Relaxed structures: I-42d AgInSe2(110) on P41212 SiO2(100)

2 cells of AgInSe2(110) on 3 of SiO2(100), with [1-10] along [011]; the film is strained by +2.5% and −2.6% in the plane and −0.3% along its normal. The learned potential PET-MAD placed the film on the substrate, for up to three pairs of terminations. DFT then relaxed up to 6 Å on each side of the interface, with the rest of the substrate held and the rest of the film rigid, and the same atoms of each slab alone.

The interface (22 Ag, 22 In, 96 O, 44 Se and 48 Si atoms), relaxed in r2SCAN+rVV10:
232
Lattice="4.9536 6.8552 0 -9.9073 6.8552 0 0 0 57.6" pbc="T T F"
O -6.232 7.179 7.114
O -1.278 7.179 7.114
O 3.676 7.179 7.114
Si -5.951 7.031 8.591
Si -0.997 7.031 8.591
Si 3.956 7.031 8.591
O -9.335 6.581 9.06
O -4.381 6.581 9.06
O 0.573 6.581 9.06
O -6.78 5.717 9.373
O -1.826 5.717 9.373
O 3.128 5.717 9.373
O -1.304 1.395 9.66
Si -3.35 5.606 9.665
Si 1.604 5.606 9.665
O -6.258 8.251 9.66
O -1.305 8.251 9.66
Si -3.35 12.461 9.665
O -3.793 4.533 10.714
O 1.16 4.533 10.714
O -3.793 11.389 10.714
Si -1.573 1.703 11.199
Si -6.527 8.559 11.199
Si -1.573 8.559 11.199
O -8.092 8.934 11.433
O -3.138 8.934 11.433
O 1.815 8.934 11.433
O -0.68 2.967 11.679
O -5.633 9.822 11.679
O -0.68 9.822 11.679
Si -4.078 3.332 11.79
Si 0.876 3.332 11.79
Si -4.078 10.187 11.79
O -6.164 7.269 12.112
O -1.21 7.269 12.112
O 3.744 7.269 12.112
O -3.779 3.877 13.264
O 1.174 3.877 13.264
O -3.779 10.733 13.264
Si -5.918 6.855 13.659
Si -0.964 6.855 13.659
Si 3.989 6.855 13.659
O -4.385 6.405 13.869
O 0.569 6.405 13.869
O -4.385 13.261 13.869
O -6.862 5.591 13.997
O -1.908 5.591 13.997
O 3.046 5.591 13.997
Si -3.441 5.141 14.207
Si 1.512 5.141 14.207
Si -3.441 11.997 14.207
O -1.303 1.264 14.603
O -6.256 8.119 14.603
O -1.303 8.119 14.603
O -3.651 4.691 15.74
O 1.302 4.691 15.74
O -3.651 11.547 15.74
Si -1.512 1.714 16.136
Si -6.466 8.569 16.136
Si -1.513 8.569 16.136
O -3.046 2.164 16.346
O -7.999 9.019 16.346
O -3.046 9.019 16.346
O -0.569 2.978 16.474
O -5.523 9.833 16.474
O -0.569 9.833 16.474
Si -3.989 3.428 16.684
Si 0.964 3.428 16.684
Si -3.989 10.283 16.684
O -6.128 7.305 17.079
O -1.174 7.305 17.079
O 3.779 7.305 17.079
O -3.779 3.877 18.217
O 1.174 3.877 18.217
O -3.779 10.733 18.217
Si -5.918 6.855 18.613
Si -0.964 6.855 18.613
Si 3.989 6.855 18.613
O -4.385 6.405 18.823
O 0.569 6.405 18.823
O -4.385 13.261 18.823
O -6.862 5.591 18.951
O -1.908 5.591 18.951
O 3.046 5.591 18.951
Si -3.441 5.141 19.161
Si 1.512 5.141 19.161
Si -3.441 11.997 19.161
O -1.303 1.264 19.556
O -6.256 8.119 19.556
O -1.303 8.119 19.556
O -3.651 4.691 20.694
O 1.302 4.691 20.694
O -3.651 11.547 20.694
Si -1.512 1.714 21.089
Si -6.466 8.569 21.089
Si -1.513 8.569 21.089
O -3.046 2.164 21.299
O -7.999 9.019 21.299
O -3.046 9.019 21.299
O -0.569 2.978 21.428
O -5.523 9.833 21.428
O -0.569 9.833 21.428
Si -3.989 3.428 21.638
Si 0.964 3.428 21.638
Si -3.989 10.283 21.638
O -6.093 7.303 22.014
O 3.736 7.29 22.02
O -1.183 7.334 22.066
O -3.752 10.817 23.14
O -3.79 3.813 23.196
O 1.231 3.813 23.17
Si -0.88 6.731 23.525
Si -5.814 6.864 23.538
O 0.671 6.34 23.611
Si 3.947 6.883 23.57
O -4.296 6.339 23.676
O -9.343 6.527 23.728
O -1.815 5.441 23.762
O 3.107 5.538 23.915
O -6.858 5.701 23.938
Si -3.358 5.092 24.079
Si 1.567 5.087 24.098
Si -3.457 12.108 24.073
O -1.486 1.292 24.471
O -5.936 8.167 24.488
O -1.158 7.801 24.692
O 1.204 4.671 25.607
O -3.747 11.665 25.585
O -3.497 4.79 25.666
O -3.075 9.134 25.78
Si -1.525 8.728 25.926
O -7.938 9.006 25.893
Si -6.382 8.628 25.968
O -0.585 10.05 25.959
Si -1.602 1.67 26.063
O -3.07 2.3 26.399
O -0.532 2.842 26.383
Si 1.01 3.328 26.508
O -5.482 9.864 26.496
Si -3.92 10.352 26.494
Si -4.056 3.571 26.577
Se 3.743 6.594 27.111
Se -6.064 6.768 27.287
O 1.424 3.587 28.016
Se -1.177 7.802 28.015
O -3.352 10.62 27.96
O -4.349 3.997 28.123
Ag -3.654 7.153 28.248
In -1.433 10.398 28.717
In 2.514 4.908 29.159
Ag 4.287 7.192 29.534
In -6.72 7.331 29.747
Ag -2.717 4.555 29.822
Ag -4.888 11.332 30.191
Se 1.17 1.996 30.314
Se -0.124 5.181 30.364
Se -4.586 8.616 30.504
Se -2.639 1.884 30.737
Se -7.181 4.97 30.723
In 0.166 7.463 31.319
Ag 1.164 4.701 32.645
Se -3.404 5.237 32.609
Se 1.165 1.948 32.748
Se 3.781 5.243 32.735
In -1.261 0.998 32.792
In -3.736 7.797 32.787
Se -1.327 8.835 32.844
Ag -5.858 4.645 33.016
Se -2.509 1.803 34.904
In -2.533 4.396 34.936
Se -7.495 5.219 34.95
Se -0.065 5.219 34.95
Ag -7.486 7.849 34.917
Ag -0.055 7.849 34.917
Se -4.986 8.658 34.904
In -5.009 11.251 34.936
Ag -1.294 0.998 37.093
Se 1.207 1.801 37.11
In -6.248 4.393 37.078
In 1.183 4.393 37.078
Se -3.781 5.221 37.064
Se 3.65 5.221 37.064
Ag -3.771 7.853 37.093
Se -1.27 8.656 37.11
Ag -2.532 4.422 39.235
Se -7.463 5.23 39.222
Se -0.033 5.23 39.222
Ag -5.009 11.277 39.235
Se -2.542 1.792 39.268
In -7.486 7.823 39.255
In -0.056 7.823 39.255
Se -5.018 8.647 39.268
In -1.294 0.966 41.396
Se 1.173 1.794 41.383
Ag -6.248 4.426 41.412
Ag 1.183 4.426 41.412
Se -3.747 5.228 41.428
Se 3.683 5.228 41.428
In -3.771 7.821 41.396
Se -1.304 8.649 41.383
Se -2.509 1.803 43.541
Se -4.986 8.658 43.541
In -2.533 4.396 43.573
Se -7.495 5.219 43.587
Se -0.065 5.219 43.587
Ag -7.486 7.849 43.554
Ag -0.055 7.849 43.554
In -5.009 11.251 43.573
Ag -1.27 1.001 45.725
Se 1.243 1.79 45.746
In -6.279 4.375 45.714
In 1.152 4.375 45.714
Se -3.8 5.212 45.72
Se 3.631 5.212 45.72
Ag -3.747 7.857 45.725
Se -1.234 8.645 45.746
Se -0.189 5.244 47.77
Se -2.666 12.099 47.77
Se -2.483 1.96 47.873
In -7.362 7.83 47.872
In 0.069 7.83 47.872
Se -4.96 8.815 47.873
Ag -2.865 4.668 48.142
Ag -5.341 11.523 48.142
Ag -5.769 4.345 49.327
Ag 1.662 4.345 49.327
In -3.385 7.445 49.382
In 4.045 7.445 49.382
Se -8.613 8.619 49.983
Se -1.183 8.619 49.983
Se -3.714 5.257 50.529
Se 3.717 5.257 50.529

The strained slab of I-42d AgInSe2(110) alone (22 Ag, 22 In and 44 Se atoms), relaxed in r2SCAN+rVV10:
88
Lattice="4.9536 6.8552 0 -9.9073 6.8552 0 0 0 35.84" pbc="T T F"
Se -3.817 5.205 6.64
Se 3.614 5.205 6.64
Se -8.644 8.577 7.174
Se -1.214 8.577 7.174
In -5.798 4.196 7.753
In 1.632 4.196 7.753
Ag -3.503 7.437 7.835
Ag 3.927 7.437 7.835
Ag -2.897 4.622 8.984
Ag -5.373 11.477 8.984
Se -0.201 5.126 9.299
In -7.471 7.716 9.312
In -0.041 7.716 9.312
Se -2.678 11.981 9.299
Se -2.606 1.918 9.387
Se -5.083 8.773 9.386
In -1.289 1.013 11.442
Se 1.187 1.789 11.421
Se -3.738 5.264 11.436
Se 3.693 5.264 11.436
In -3.766 7.868 11.442
Se -1.29 8.644 11.421
Ag -6.236 4.434 11.45
Ag 1.195 4.434 11.45
Se -2.518 1.818 13.58
In -2.541 4.411 13.612
Se -7.504 5.234 13.626
Se -0.074 5.234 13.626
Ag -7.495 7.864 13.593
Ag -0.064 7.864 13.593
Se -4.995 8.673 13.58
In -5.018 11.266 13.612
Se -3.789 5.237 15.74
Se 3.641 5.237 15.74
Ag -1.303 1.013 15.769
Se 1.198 1.816 15.786
In -6.256 4.408 15.754
In 1.174 4.408 15.754
Ag -3.78 7.868 15.769
Se -1.279 8.671 15.786
Se -2.551 1.807 17.944
Ag -2.541 4.437 17.911
Se -7.472 5.245 17.898
Se -0.041 5.245 17.898
In -7.495 7.838 17.931
In -0.065 7.838 17.931
Se -5.027 8.662 17.944
Ag -5.018 11.292 17.911
In -1.303 0.981 20.072
Se 1.164 1.809 20.058
Ag -6.257 4.441 20.088
Ag 1.174 4.441 20.088
Se -3.756 5.243 20.104
Se 3.674 5.243 20.104
In -3.78 7.836 20.072
Se -1.313 8.664 20.058
Se -2.518 1.818 22.217
In -2.541 4.411 22.249
Ag -7.495 7.864 22.23
Ag -0.064 7.864 22.23
Se -4.995 8.673 22.217
In -5.018 11.266 22.249
Se -7.504 5.234 22.263
Se -0.074 5.234 22.263
Ag -1.279 1.016 24.401
Se 1.234 1.804 24.422
In -6.287 4.39 24.39
In 1.143 4.39 24.39
Se -3.809 5.227 24.396
Se 3.622 5.227 24.396
Ag -3.756 7.872 24.401
Se -1.243 8.66 24.422
Se -0.198 5.259 26.447
Se -2.674 12.114 26.447
Se -2.492 1.975 26.549
In -7.371 7.845 26.548
In 0.06 7.845 26.548
Se -4.969 8.83 26.549
Ag -2.873 4.683 26.818
Ag -5.35 11.538 26.818
Ag -5.778 4.36 28.003
Ag 1.653 4.36 28.003
In -3.394 7.46 28.058
In 4.036 7.46 28.058
Se 1.285 1.779 28.659
Se -1.192 8.634 28.659
Se -3.723 5.272 29.206
Se 3.708 5.272 29.206

The interface (22 Ag, 22 In, 96 O, 44 Se and 48 Si atoms), relaxed in r2SCAN+rVV10:
232
Lattice="4.9536 6.8552 0 -9.9073 6.8552 0 0 0 56" pbc="T T F"
O -3.817 3.572 7.066
O 1.137 3.572 7.066
O -3.817 10.427 7.066
O -4.325 6.293 7.545
O 0.629 6.293 7.545
O -4.325 13.148 7.545
O -6.868 5.474 7.625
O -1.915 5.474 7.625
O 3.039 5.474 7.625
Si -3.462 4.84 7.828
Si 1.492 4.84 7.828
Si -3.462 11.696 7.828
Si -5.82 6.593 7.87
Si -0.867 6.593 7.87
Si 4.087 6.593 7.87
O -1.288 1.179 8.336
O -6.242 8.034 8.336
O -1.288 8.034 8.336
O -3.611 4.765 9.486
O 1.343 4.765 9.486
O -3.611 11.62 9.486
Si -1.517 1.758 9.861
Si -6.471 8.613 9.861
Si -1.517 8.613 9.861
O -3.048 2.177 10.058
O -0.561 3.012 10.145
O -8.001 9.032 10.058
O -3.048 9.032 10.058
O -5.515 9.867 10.145
O -0.561 9.867 10.145
Si -3.976 3.47 10.368
Si 0.978 3.47 10.368
Si -3.976 10.325 10.368
O -6.112 7.317 10.77
O -1.158 7.317 10.77
O 3.796 7.317 10.77
O -3.779 3.877 11.917
O 1.174 3.877 11.917
O -3.779 10.733 11.917
Si -5.918 6.855 12.313
Si -0.964 6.855 12.313
Si 3.989 6.855 12.313
O -4.385 6.405 12.523
O 0.569 6.405 12.523
O -4.385 13.261 12.523
O -6.862 5.591 12.651
O -1.908 5.591 12.651
O 3.046 5.591 12.651
Si -3.441 5.141 12.861
Si 1.512 5.141 12.861
Si -3.441 11.997 12.861
O -1.303 1.264 13.256
O -6.256 8.119 13.256
O -1.303 8.119 13.256
O -3.651 4.691 14.394
O 1.302 4.691 14.394
O -3.651 11.547 14.394
Si -1.512 1.714 14.79
Si -6.466 8.569 14.79
Si -1.513 8.569 14.79
O -3.046 2.164 15
O -7.999 9.019 15
O -3.046 9.019 15
O -0.569 2.978 15.128
O -5.523 9.833 15.128
O -0.569 9.833 15.128
Si -3.989 3.428 15.338
Si 0.964 3.428 15.338
Si -3.989 10.283 15.338
O -6.128 7.305 15.733
O -1.174 7.305 15.733
O 3.779 7.305 15.733
O -3.779 3.877 16.871
O 1.174 3.877 16.871
O -3.779 10.733 16.871
Si -5.918 6.855 17.266
Si -0.964 6.855 17.266
Si 3.989 6.855 17.266
O -4.385 6.405 17.476
O 0.569 6.405 17.476
O -4.385 13.261 17.476
O -6.862 5.591 17.605
O -1.908 5.591 17.605
O 3.046 5.591 17.605
Si -3.441 5.141 17.815
Si 1.512 5.141 17.815
Si -3.441 11.997 17.815
O -1.303 1.264 18.21
O -6.256 8.119 18.21
O -1.303 8.119 18.21
O -3.651 4.691 19.348
O 1.302 4.691 19.348
O -3.651 11.547 19.348
Si -1.512 1.714 19.743
Si -6.466 8.569 19.743
Si -1.513 8.569 19.743
O -3.046 2.164 19.953
O -7.999 9.019 19.953
O -3.046 9.019 19.953
O -0.569 2.978 20.081
O -5.523 9.833 20.081
O -0.569 9.833 20.081
Si -3.989 3.428 20.291
Si 0.964 3.428 20.291
Si -3.989 10.283 20.291
O -6.062 7.272 20.638
O -1.288 7.256 20.627
O 3.813 7.303 20.664
O -3.839 3.935 21.827
O 1.238 3.886 21.824
O -3.742 10.625 21.852
O 0.593 6.436 22.096
Si -0.973 6.807 22.129
Si -5.981 6.836 22.195
Si 4.132 6.84 22.173
O -4.279 13.131 22.28
O -6.78 5.461 22.482
Si 1.537 5.256 22.628
O -1.924 5.573 22.551
O 3.085 5.669 22.556
O -4.437 6.467 22.6
Si -3.471 5.169 22.807
Si -3.359 11.906 22.752
O -6.705 8.073 22.961
O -1.224 8.022 23.142
O -0.885 1.248 23.151
O 1.129 5.052 24.184
O -5.559 9.997 24.246
O -3.553 11.547 24.335
O -3.56 4.619 24.354
Si -6.65 8.8 24.409
O 1.995 8.823 24.413
Si -1.34 1.678 24.644
Si -1.523 8.513 24.643
O -3.064 8.99 24.67
O 1.86 2.645 24.927
O -0.7 3.191 24.87
O -0.49 9.749 24.896
Si -3.857 3.166 25.015
Si -4.129 10.158 24.972
Si 0.76 3.804 25.11
O -6.184 7.73 25.461
O -0.96 0.69 25.819
O -1.268 7.402 25.788
Ag -4.304 13.145 26.843
Ag -2.507 5.877 27.02
Se -6.76 5.405 27.08
Se 0.373 4.924 27.181
Se -4.563 10.177 27.246
Se -3.328 2.982 27.251
In 0.207 7.628 27.276
In -6.13 7.902 27.487
Ag -0.963 1.691 28.02
Ag -3.604 8.228 28.705
Se -8.232 8.707 28.909
In -5.892 4.283 29.173
Se 3.979 5.937 29.226
In 1.95 4.381 29.275
Se -3.595 5.683 29.349
Se -1.05 8.537 29.411
Se -1.778 2.2 31.015
Se 0.498 5.573 31.097
In -4.551 11.692 31.146
In -1.963 4.772 31.215
Se -7.025 5.508 31.191
Ag -7.009 8.143 31.228
Se -4.561 9.086 31.197
Ag 0.786 8.215 31.426
In -0.806 1.362 33.342
Ag -5.759 4.816 33.323
Ag 1.671 4.816 33.323
Se -3.26 5.625 33.31
In -3.283 8.218 33.342
Se -5.737 12.48 33.31
Se -8.246 9.041 33.356
Se -0.815 9.041 33.356
Se -2.054 2.188 35.47
Ag -2.045 4.82 35.499
Se -6.974 5.623 35.516
Se 0.456 5.623 35.516
In -6.998 8.215 35.484
In 0.433 8.215 35.484
Se -4.531 9.043 35.47
Ag -4.522 11.675 35.499
Ag -0.806 1.389 37.641
Ag -3.283 8.244 37.641
Se -8.213 9.052 37.629
Se -0.783 9.052 37.629
In -5.76 4.79 37.661
In 1.671 4.79 37.661
Se -3.292 5.614 37.675
Se -5.769 12.469 37.675
Se -2.021 2.195 39.834
In -2.044 4.788 39.802
Se -7.008 5.616 39.789
Se 0.423 5.616 39.789
Ag -6.998 8.248 39.818
Ag 0.432 8.248 39.818
Se -4.498 9.05 39.834
In -4.521 11.643 39.802
Se -3.26 5.625 41.947
Se -5.737 12.48 41.947
In -0.806 1.362 41.979
Ag -5.759 4.816 41.96
Ag 1.671 4.816 41.96
In -3.283 8.218 41.979
Se -8.246 9.041 41.993
Se -0.815 9.041 41.993
Se -2.074 2.179 44.127
Ag -2.02 4.823 44.131
In -7.029 8.197 44.12
In 0.402 8.197 44.12
Se -4.55 9.034 44.127
Ag -4.497 11.678 44.131
Se -6.938 5.612 44.152
Se 0.493 5.612 44.152
Se 1.538 2.211 46.177
Se -0.939 9.066 46.177
In -5.635 4.797 46.278
In 1.795 4.797 46.278
Se -3.234 5.782 46.279
Se -5.711 12.637 46.279
Ag -1.138 1.635 46.548
Ag -3.615 8.49 46.548
Ag -6.519 8.167 47.733
Ag 0.912 8.167 47.733
In -1.659 4.412 47.788
In -4.136 11.267 47.788
Se -6.887 5.585 48.389
Se 0.544 5.585 48.389
Se -1.987 2.224 48.936
Se -4.464 9.079 48.936
